Relaxed structures: SrZrF6

In SrZrF6, a fraction x of the Sr atoms was replaced by Pb. Every composition used one cell of 24 atoms with 3 of these sites, and the atoms and the lattice relaxed.

Sr2PbZr3F18 (Immm), relaxed in PBEsol (VASP):
{"group": "Immm", "cell": {"a": 6.263, "b": 8.86, "c": 18.799}, "sites": [["F", "4g", 0, 0.2732, 0], ["F", "8l", 0, 0.2726, 0.332], ["F", "8m", 0.2271, 0.5, 0.4074], ["F", "8m", 0.2272, 0.5, 0.2559], ["F", "8m", 0.2275, 0.5, 0.0756], ["Pb", "2a", 0, 0, 0], ["Sr", "4i", 0, 0, 0.3341], ["Zr", "2d", 0, 0.5, 0], ["Zr", "4j", 0, 0.5, 0.3315]]}

SrPb2Zr3F18 (Immm), relaxed in PBEsol (VASP):
{"group": "Immm", "cell": {"a": 6.281, "b": 8.884, "c": 18.85}, "sites": [["F", "4h", 0, 0.2731, 0.5], ["F", "8l", 0, 0.2735, 0.1648], ["F", "8m", 0.2263, 0.5, 0.2404], ["F", "8m", 0.2265, 0.5, 0.4244], ["F", "8m", 0.2271, 0.5, 0.0895], ["Pb", "4i", 0, 0, 0.1674], ["Sr", "2c", 0, 0, 0.5], ["Zr", "2b", 0, 0.5, 0.5], ["Zr", "4j", 0, 0.5, 0.1647]]}

PbZrF6 (Fm-3m), relaxed in r2SCAN (VASP):
{"group": "Fm-3m", "cell": {"a": 8.943}, "sites": [["F", "24e", 0, 0, 0.2743], ["Pb", "4a", 0, 0, 0], ["Zr", "4b", 0, 0, 0.5]]}

PbZrF6 (started in Fm-3m), relaxed in PBEsol (VASP):
{"group": "Immm", "cell": {"a": 6.298, "b": 6.3, "c": 8.908}, "sites": [["F", "4i", 0, 0, 0.274], ["F", "8n", 0.226, 0.226, 0.5], ["Pb", "2a", 0, 0, 0], ["Zr", "2c", 0, 0, 0.5]]}
